Relaxed structures from a DFT study of Ga on Al's site at the threading edge (a-type) dislocation in AlN (P63mc)

They can include metastable forms and reference structures, such as a clean host or a free molecule. Learned potentials proposed many of the starting structures, and made any amorphous part.

The defect in the dipole's cell (Al339GaN340), relaxed in r2SCAN:
680
Lattice="26.4386 0 -0.0002 1.6211 26.9622 -0.0001 0 0 9.9566" pbc="T T T"
Al 21.098 19.137 0
Al 18.106 19.388 0.003
Ga 19.894 22.095 0.111
N 9 9.065 1.821
N 22.244 16.186 1.835
N 23.622 18.95 1.828
N 22.151 0.149 1.9
N 18.882 0.21 1.902
N 25.447 0.234 1.899
N 2.337 0.406 1.897
N 15.552 0.406 1.899
N 5.661 0.585 1.898
N 12.238 0.591 1.9
N 8.953 0.673 1.9
N 20.545 2.828 1.895
N 23.776 2.822 1.895
N 0.607 2.915 1.896
N 17.295 2.923 1.898
N 3.923 3.084 1.898
N 13.987 3.108 1.899
N 7.284 3.299 1.901
N 10.634 3.318 1.902
N 18.992 5.532 1.893
N 22.172 5.478 1.891
N 25.357 5.507 1.892
N 2.142 5.624 1.897
N 15.784 5.664 1.899
N 5.434 5.84 1.905
N 12.496 5.891 1.907
N 8.985 6.253 1.932
N 20.66 8.194 1.883
N 23.724 8.172 1.882
N 17.621 8.31 1.885
N 26.781 8.251 1.882
N 3.346 8.436 1.88
N 14.641 8.505 1.881
N 6.23 8.724 1.858
N 11.777 8.785 1.856
N 22.207 10.875 1.874
N 25.196 10.909 1.873
N 19.229 10.978 1.877
N 1.707 11.09 1.876
N 16.3 11.188 1.881
N 4.611 11.347 1.872
N 13.396 11.413 1.873
N 7.501 11.613 1.858
N 10.496 11.636 1.858
N 20.746 13.621 1.866
N 23.701 13.558 1.861
N 26.621 13.739 1.87
N 17.851 13.881 1.88
N 3.084 13.999 1.875
N 14.93 14.081 1.878
N 6.007 14.225 1.871
N 9 14.313 1.869
N 11.997 14.261 1.872
N 25.122 16.359 1.856
N 19.402 16.571 1.88
N 1.558 16.655 1.874
N 16.466 16.758 1.88
N 4.494 16.865 1.876
N 13.512 16.915 1.879
N 7.488 16.979 1.876
N 10.509 16.995 1.877
N 21.065 19.221 1.873
N 26.383 19.297 1.869
N 18.093 19.417 1.883
N 2.888 19.497 1.877
N 5.916 19.624 1.881
N 15.099 19.564 1.884
N 8.984 19.679 1.882
N 12.054 19.658 1.883
N 24.024 21.763 1.902
N 20.026 21.987 1.945
N 27.365 22.025 1.893
N 4.166 22.2 1.89
N 16.868 22.155 1.894
N 7.364 22.307 1.889
N 10.538 22.336 1.89
N 13.701 22.284 1.891
N 22.112 24.423 1.911
N 25.471 24.499 1.904
N 2.384 24.7 1.896
N 18.726 24.682 1.9
N 5.684 24.869 1.894
N 15.428 24.854 1.897
N 8.942 24.969 1.895
N 12.177 24.965 1.896
Al 22.252 17.901 2.448
Al 22.649 20.459 2.439
Al 18.906 2.022 2.475
Al 22.157 1.961 2.475
Al 25.426 2.036 2.475
Al 2.296 2.198 2.476
Al 15.604 2.202 2.476
Al 5.633 2.386 2.477
Al 12.278 2.398 2.476
Al 8.96 2.487 2.476
Al 20.57 4.628 2.477
Al 23.769 4.621 2.477
Al 0.553 4.709 2.478
Al 17.361 4.723 2.478
Al 3.825 4.872 2.481
Al 14.097 4.9 2.481
Al 7.175 5.085 2.504
Al 10.735 5.115 2.497
Al 19.103 7.329 2.481
Al 22.186 7.274 2.479
Al 25.278 7.302 2.48
Al 1.912 7.415 2.483
Al 16.056 7.46 2.483
Al 4.917 7.607 2.485
Al 13.076 7.656 2.485
Al 7.758 7.916 2.489
Al 10.27 7.958 2.495
Al 20.69 9.985 2.479
Al 23.711 9.96 2.478
Al 26.722 10.043 2.479
Al 17.702 10.108 2.481
Al 3.242 10.233 2.478
Al 14.768 10.307 2.478
Al 6.145 10.503 2.474
Al 11.871 10.557 2.475
Al 9.005 10.764 2.473
Al 22.209 12.652 2.474
Al 25.205 12.687 2.474
Al 19.233 12.765 2.478
Al 1.706 12.882 2.475
Al 16.326 12.992 2.477
Al 4.612 13.136 2.475
Al 13.409 13.2 2.477
Al 7.524 13.364 2.478
Al 10.487 13.385 2.478
Al 23.722 15.313 2.469
Al 20.731 15.388 2.474
Al 26.637 15.521 2.472
Al 17.871 15.687 2.477
Al 3.088 15.792 2.475
Al 14.943 15.873 2.478
Al 6.019 15.999 2.478
Al 11.991 16.034 2.479
Al 9.002 16.082 2.478
Al 25.089 18.123 2.462
Al 1.479 18.449 2.474
Al 19.519 18.393 2.472
Al 4.436 18.65 2.476
Al 16.553 18.55 2.479
Al 13.552 18.7 2.478
Al 7.463 18.76 2.476
Al 10.513 18.775 2.477
Al 25.823 21.027 2.455
Al 18.416 21.184 2.471
Al 2.608 21.266 2.466
Al 15.246 21.349 2.472
Al 5.796 21.405 2.471
Al 12.104 21.444 2.475
Al 8.958 21.463 2.474
Al 23.824 23.575 2.468
Al 20.356 23.721 2.476
Al 27.204 23.805 2.47
Al 17.029 23.943 2.469
Al 4.075 23.983 2.471
Al 7.334 24.095 2.473
Al 10.556 24.127 2.474
Al 13.774 24.074 2.474
Al 22.129 26.264 2.472
Al 25.436 26.312 2.472
Al 2.33 26.49 2.474
Al 18.795 26.47 2.472
Al 5.653 26.662 2.473
Al 15.478 26.651 2.474
Al 8.942 26.768 2.474
Al 12.2 26.765 2.474
N 7.725 7.833 4.343
N 10.299 7.858 4.345
N 9.008 10.733 4.33
N 23.729 15.288 4.342
N 22.236 17.851 4.309
N 25.084 18.101 4.331
N 18.903 2.042 4.387
N 22.157 1.98 4.386
N 25.428 2.061 4.385
N 2.299 2.228 4.386
N 15.602 2.228 4.387
N 5.639 2.415 4.391
N 12.275 2.422 4.392
N 8.961 2.51 4.392
N 20.572 4.639 4.381
N 23.768 4.635 4.381
N 0.551 4.727 4.382
N 17.365 4.736 4.383
N 3.822 4.894 4.386
N 14.103 4.919 4.388
N 7.198 5.123 4.394
N 10.727 5.141 4.395
N 19.108 7.325 4.373
N 22.186 7.274 4.372
N 25.274 7.302 4.372
N 1.9 7.409 4.37
N 16.071 7.447 4.371
N 4.888 7.584 4.364
N 13.11 7.627 4.365
N 20.687 9.974 4.367
N 23.713 9.952 4.365
N 26.729 10.03 4.365
N 17.696 10.089 4.368
N 3.25 10.213 4.365
N 14.764 10.285 4.368
N 6.151 10.476 4.356
N 11.869 10.526 4.355
N 22.206 12.637 4.358
N 19.216 12.741 4.363
N 25.218 12.67 4.358
N 1.723 12.861 4.363
N 16.313 12.969 4.369
N 4.629 13.114 4.363
N 13.397 13.178 4.364
N 7.534 13.344 4.353
N 10.482 13.365 4.354
N 20.71 15.356 4.35
N 26.65 15.501 4.356
N 17.86 15.664 4.369
N 3.101 15.772 4.364
N 14.933 15.855 4.369
N 6.029 15.984 4.363
N 11.984 16.02 4.365
N 9.003 16.071 4.362
N 1.473 18.431 4.364
N 19.506 18.363 4.366
N 16.554 18.539 4.375
N 4.435 18.641 4.369
N 13.551 18.692 4.373
N 7.463 18.756 4.37
N 10.513 18.771 4.371
N 22.619 20.53 4.377
N 25.801 21.037 4.389
N 18.4 21.189 4.382
N 2.597 21.275 4.383
N 5.792 21.414 4.38
N 12.106 21.449 4.38
N 15.249 21.352 4.381
N 8.958 21.471 4.379
N 23.818 23.6 4.398
N 20.352 23.769 4.39
N 27.2 23.831 4.387
N 4.074 24.007 4.384
N 17.029 23.964 4.389
N 7.335 24.115 4.383
N 10.558 24.143 4.383
N 13.775 24.09 4.385
N 22.126 26.284 4.394
N 25.437 26.339 4.389
N 2.333 26.521 4.386
N 18.792 26.503 4.386
N 5.657 26.691 4.387
N 15.476 26.677 4.388
N 8.945 26.791 4.387
N 12.2 26.787 4.387
Al 5.424 5.85 4.942
Al 12.512 5.898 4.939
Al 8.992 6.31 4.862
Al 9.003 9.006 4.943
Al 23.576 18.918 4.942
Al 18.879 0.239 4.963
Al 22.154 0.174 4.962
Al 25.451 0.264 4.962
Al 2.34 0.436 4.963
Al 15.547 0.436 4.965
Al 5.663 0.611 4.962
Al 12.236 0.615 4.963
Al 8.953 0.693 4.961
Al 20.545 2.847 4.963
Al 23.779 2.843 4.963
Al 0.608 2.941 4.962
Al 17.294 2.946 4.962
Al 3.923 3.112 4.96
Al 13.987 3.133 4.96
Al 7.285 3.328 4.954
Al 10.634 3.341 4.954
Al 18.997 5.541 4.962
Al 22.173 5.489 4.963
Al 25.355 5.519 4.961
Al 2.133 5.637 4.958
Al 15.795 5.674 4.957
Al 20.661 8.191 4.966
Al 23.724 8.171 4.965
Al 26.779 8.247 4.965
Al 17.624 8.301 4.966
Al 3.341 8.423 4.965
Al 14.649 8.487 4.965
Al 6.234 8.692 4.956
Al 11.773 8.746 4.957
Al 22.205 10.866 4.967
Al 25.203 10.899 4.966
Al 19.221 10.963 4.968
Al 1.718 11.073 4.965
Al 16.291 11.167 4.966
Al 4.624 11.324 4.963
Al 13.386 11.389 4.965
Al 7.515 11.584 4.962
Al 10.487 11.607 4.963
Al 23.707 13.542 4.965
Al 20.734 13.601 4.967
Al 26.635 13.722 4.963
Al 17.838 13.857 4.965
Al 3.101 13.977 4.964
Al 14.917 14.058 4.967
Al 6.022 14.204 4.965
Al 11.986 14.24 4.967
Al 9.002 14.297 4.964
Al 22.239 16.164 4.958
Al 25.123 16.342 4.959
Al 19.397 16.539 4.963
Al 1.566 16.633 4.963
Al 16.461 16.737 4.97
Al 4.502 16.848 4.967
Al 13.505 16.899 4.97
Al 7.491 16.969 4.967
Al 10.506 16.984 4.968
Al 21.097 19.13 4.985
Al 26.35 19.272 4.967
Al 18.11 19.395 4.982
Al 2.872 19.485 4.97
Al 5.91 19.62 4.969
Al 15.103 19.554 4.973
Al 8.981 19.677 4.968
Al 12.054 19.654 4.97
Al 24.012 21.769 4.959
Al 27.354 22.038 4.964
Al 4.16 22.213 4.966
Al 16.854 22.171 4.977
Al 7.362 22.318 4.966
Al 10.538 22.345 4.967
Al 13.701 22.292 4.969
Al 22.121 24.454 4.969
Al 25.474 24.527 4.964
Al 2.384 24.727 4.965
Al 18.708 24.725 4.976
Al 5.685 24.893 4.965
Al 15.424 24.877 4.967
Al 8.943 24.987 4.964
Al 12.176 24.981 4.965
Al 19.884 22.107 5.061
N 6.23 8.724 6.836
N 11.777 8.785 6.834
N 9 9.065 6.8
N 7.501 11.613 6.836
N 10.496 11.636 6.836
N 20.746 13.621 6.844
N 23.701 13.558 6.839
N 26.621 13.739 6.848
N 6.007 14.225 6.849
N 9 14.313 6.848
N 22.244 16.186 6.813
N 25.122 16.358 6.834
N 23.623 18.947 6.802
N 26.383 19.298 6.847
N 20 22.002 6.842
N 22.15 0.149 6.878
N 18.881 0.21 6.88
N 25.446 0.234 6.877
N 2.337 0.406 6.875
N 15.551 0.407 6.877
N 5.661 0.585 6.876
N 12.238 0.592 6.878
N 8.953 0.673 6.878
N 20.544 2.828 6.874
N 23.776 2.822 6.874
N 0.607 2.915 6.875
N 17.295 2.923 6.876
N 3.923 3.084 6.876
N 13.987 3.109 6.877
N 7.284 3.299 6.879
N 10.634 3.318 6.88
N 18.992 5.532 6.872
N 22.172 5.478 6.869
N 25.357 5.507 6.87
N 2.142 5.624 6.875
N 15.784 5.665 6.877
N 5.434 5.84 6.883
N 12.496 5.891 6.885
N 8.985 6.253 6.91
N 20.66 8.194 6.862
N 23.724 8.172 6.861
N 17.621 8.31 6.863
N 26.781 8.251 6.861
N 3.346 8.436 6.858
N 14.641 8.505 6.86
N 22.207 10.875 6.852
N 25.196 10.91 6.851
N 19.229 10.978 6.855
N 1.707 11.09 6.854
N 16.3 11.188 6.859
N 4.611 11.347 6.85
N 13.396 11.413 6.851
N 17.85 13.882 6.859
N 3.084 13.999 6.853
N 14.929 14.08 6.856
N 11.997 14.261 6.85
N 19.402 16.571 6.859
N 1.558 16.655 6.853
N 16.466 16.758 6.859
N 4.494 16.865 6.854
N 13.512 16.915 6.857
N 7.488 16.979 6.854
N 10.509 16.995 6.855
N 21.065 19.222 6.857
N 18.092 19.416 6.858
N 2.888 19.497 6.855
N 5.916 19.624 6.859
N 15.098 19.564 6.863
N 8.983 19.679 6.86
N 12.054 19.658 6.862
N 24.026 21.763 6.879
N 27.366 22.025 6.87
N 4.166 22.2 6.868
N 16.86 22.158 6.871
N 7.364 22.307 6.868
N 10.537 22.336 6.868
N 13.699 22.284 6.869
N 22.114 24.422 6.888
N 25.471 24.499 6.882
N 2.384 24.7 6.874
N 18.719 24.687 6.88
N 5.684 24.87 6.873
N 15.426 24.856 6.876
N 8.942 24.969 6.873
N 12.176 24.965 6.874
Al 23.722 15.313 7.447
Al 26.637 15.52 7.45
Al 22.252 17.901 7.429
Al 25.089 18.123 7.44
Al 22.659 20.456 7.42
Al 25.825 21.027 7.434
Al 18.423 21.192 7.426
Al 2.608 21.266 7.445
Al 5.796 21.405 7.45
Al 23.823 23.575 7.446
Al 20.35 23.705 7.433
Al 27.204 23.805 7.448
Al 17.027 23.943 7.447
Al 4.075 23.983 7.45
Al 22.128 26.261 7.45
Al 18.906 2.022 7.453
Al 22.157 1.961 7.453
Al 25.426 2.036 7.453
Al 2.296 2.198 7.454
Al 15.604 2.203 7.455
Al 5.633 2.386 7.455
Al 12.278 2.398 7.455
Al 8.96 2.487 7.455
Al 20.57 4.628 7.455
Al 23.768 4.621 7.455
Al 0.553 4.709 7.456
Al 17.361 4.723 7.456
Al 3.825 4.872 7.459
Al 14.097 4.901 7.459
Al 7.174 5.085 7.482
Al 10.735 5.115 7.475
Al 19.103 7.33 7.459
Al 22.186 7.274 7.457
Al 25.278 7.302 7.458
Al 1.912 7.415 7.461
Al 16.056 7.46 7.461
Al 4.917 7.607 7.463
Al 13.076 7.656 7.463
Al 7.758 7.916 7.467
Al 10.27 7.958 7.474
Al 20.69 9.985 7.457
Al 23.711 9.96 7.456
Al 26.722 10.043 7.457
Al 17.702 10.108 7.459
Al 3.242 10.233 7.456
Al 14.768 10.307 7.457
Al 6.145 10.503 7.452
Al 11.871 10.557 7.454
Al 9.005 10.764 7.451
Al 22.209 12.652 7.452
Al 25.205 12.687 7.453
Al 19.233 12.765 7.456
Al 1.706 12.882 7.453
Al 16.326 12.992 7.456
Al 4.612 13.136 7.453
Al 13.409 13.2 7.455
Al 7.523 13.364 7.456
Al 10.487 13.385 7.456
Al 20.73 15.388 7.452
Al 17.871 15.688 7.455
Al 3.088 15.792 7.453
Al 14.943 15.873 7.456
Al 6.019 15.999 7.456
Al 11.991 16.034 7.457
Al 9.002 16.082 7.456
Al 1.48 18.449 7.453
Al 19.516 18.394 7.452
Al 4.436 18.65 7.454
Al 16.553 18.551 7.457
Al 13.551 18.7 7.456
Al 7.463 18.76 7.455
Al 10.513 18.775 7.455
Al 15.245 21.349 7.451
Al 12.103 21.444 7.453
Al 8.958 21.463 7.452
Al 7.334 24.095 7.451
Al 10.556 24.127 7.452
Al 13.773 24.075 7.452
Al 25.435 26.312 7.45
Al 2.33 26.49 7.452
Al 18.794 26.471 7.452
Al 5.653 26.662 7.452
Al 15.478 26.652 7.452
Al 8.942 26.768 7.452
Al 12.199 26.766 7.452
N 25.274 7.302 9.35
N 1.9 7.409 9.348
N 16.071 7.447 9.349
N 4.888 7.584 9.342
N 13.11 7.627 9.343
N 7.725 7.833 9.322
N 10.299 7.858 9.323
N 20.687 9.974 9.345
N 23.713 9.952 9.344
N 26.729 10.03 9.343
N 17.696 10.089 9.347
N 3.25 10.213 9.344
N 14.764 10.285 9.346
N 6.151 10.476 9.334
N 11.868 10.526 9.333
N 9.008 10.733 9.308
N 22.206 12.637 9.337
N 19.216 12.741 9.341
N 25.218 12.67 9.336
N 1.723 12.861 9.341
N 16.313 12.969 9.347
N 4.629 13.114 9.341
N 13.397 13.178 9.343
N 7.534 13.344 9.331
N 10.482 13.365 9.332
N 23.729 15.288 9.32
N 20.71 15.356 9.329
N 26.651 15.501 9.334
N 17.86 15.664 9.347
N 3.101 15.772 9.343
N 14.932 15.854 9.348
N 6.029 15.984 9.341
N 11.984 16.02 9.343
N 9.003 16.071 9.341
N 22.236 17.851 9.288
N 25.085 18.1 9.309
N 1.474 18.431 9.342
N 19.506 18.362 9.346
N 4.435 18.641 9.348
N 7.462 18.756 9.349
N 10.512 18.771 9.35
N 18.369 21.171 9.339
N 18.903 2.043 9.365
N 22.158 1.981 9.365
N 25.429 2.061 9.363
N 2.299 2.228 9.364
N 15.602 2.229 9.366
N 5.639 2.415 9.369
N 12.275 2.423 9.37
N 8.961 2.51 9.37
N 20.572 4.639 9.359
N 23.769 4.635 9.359
N 0.551 4.727 9.36
N 17.365 4.736 9.362
N 3.822 4.894 9.364
N 14.103 4.919 9.366
N 7.198 5.123 9.372
N 10.727 5.141 9.373
N 19.108 7.325 9.351
N 22.186 7.274 9.35
N 16.551 18.535 9.353
N 13.55 18.691 9.351
N 22.634 20.524 9.354
N 25.805 21.038 9.368
N 2.597 21.275 9.362
N 5.792 21.414 9.358
N 12.105 21.449 9.358
N 15.245 21.352 9.361
N 8.957 21.471 9.357
N 23.821 23.6 9.376
N 20.363 23.797 9.351
N 27.201 23.831 9.365
N 4.074 24.007 9.363
N 17.029 23.963 9.369
N 7.335 24.115 9.361
N 10.557 24.143 9.362
N 13.775 24.091 9.364
N 22.128 26.286 9.372
N 25.437 26.339 9.368
N 2.333 26.521 9.364
N 18.792 26.505 9.366
N 5.657 26.691 9.365
N 15.476 26.677 9.367
N 8.945 26.791 9.365
N 12.199 26.787 9.366
Al 8.992 6.31 9.841
Al 18.88 0.239 9.942
Al 22.155 0.175 9.94
Al 25.451 0.264 9.941
Al 2.34 0.436 9.942
Al 15.547 0.437 9.943
Al 5.663 0.611 9.94
Al 12.236 0.615 9.941
Al 8.953 0.693 9.94
Al 20.545 2.847 9.941
Al 23.779 2.843 9.941
Al 0.608 2.941 9.94
Al 17.294 2.946 9.94
Al 3.923 3.112 9.938
Al 13.987 3.133 9.939
Al 7.285 3.328 9.932
Al 10.634 3.342 9.933
Al 18.997 5.542 9.94
Al 22.173 5.489 9.941
Al 25.355 5.519 9.939
Al 2.134 5.637 9.936
Al 15.795 5.674 9.935
Al 5.424 5.85 9.92
Al 12.512 5.898 9.917
Al 20.661 8.191 9.944
Al 23.724 8.171 9.943
Al 26.779 8.247 9.943
Al 17.624 8.301 9.944
Al 3.341 8.423 9.943
Al 14.649 8.487 9.944
Al 6.234 8.692 9.935
Al 11.773 8.746 9.935
Al 9.003 9.006 9.921
Al 22.205 10.866 9.945
Al 25.203 10.899 9.945
Al 19.221 10.963 9.946
Al 1.718 11.073 9.943
Al 16.291 11.167 9.944
Al 4.624 11.324 9.941
Al 13.385 11.389 9.943
Al 7.515 11.584 9.94
Al 10.487 11.606 9.941
Al 23.707 13.543 9.944
Al 20.734 13.601 9.945
Al 26.635 13.722 9.942
Al 17.838 13.857 9.943
Al 3.101 13.977 9.942
Al 14.916 14.057 9.945
Al 6.022 14.204 9.943
Al 11.985 14.24 9.945
Al 9.002 14.297 9.942
Al 22.239 16.165 9.936
Al 25.123 16.341 9.938
Al 19.398 16.539 9.941
Al 1.566 16.633 9.942
Al 16.46 16.735 9.948
Al 4.502 16.848 9.945
Al 13.504 16.899 9.948
Al 7.491 16.968 9.945
Al 10.506 16.984 9.946
Al 23.577 18.916 9.923
Al 26.351 19.272 9.945
Al 2.872 19.485 9.948
Al 5.91 19.62 9.947
Al 8.981 19.677 9.947
Al 12.054 19.653 9.948
Al 24.014 21.767 9.937
Al 27.355 22.038 9.942
Al 4.161 22.213 9.944
Al 7.362 22.318 9.945
Al 10.537 22.345 9.945
Al 13.699 22.292 9.947
Al 22.127 24.457 9.946
Al 25.475 24.528 9.942
Al 2.384 24.727 9.943
Al 18.709 24.725 9.95
Al 5.685 24.893 9.943
Al 15.424 24.878 9.945
Al 8.943 24.987 9.943
Al 12.176 24.982 9.943
Al 15.102 19.553 9.951
Al 16.85 22.171 9.953
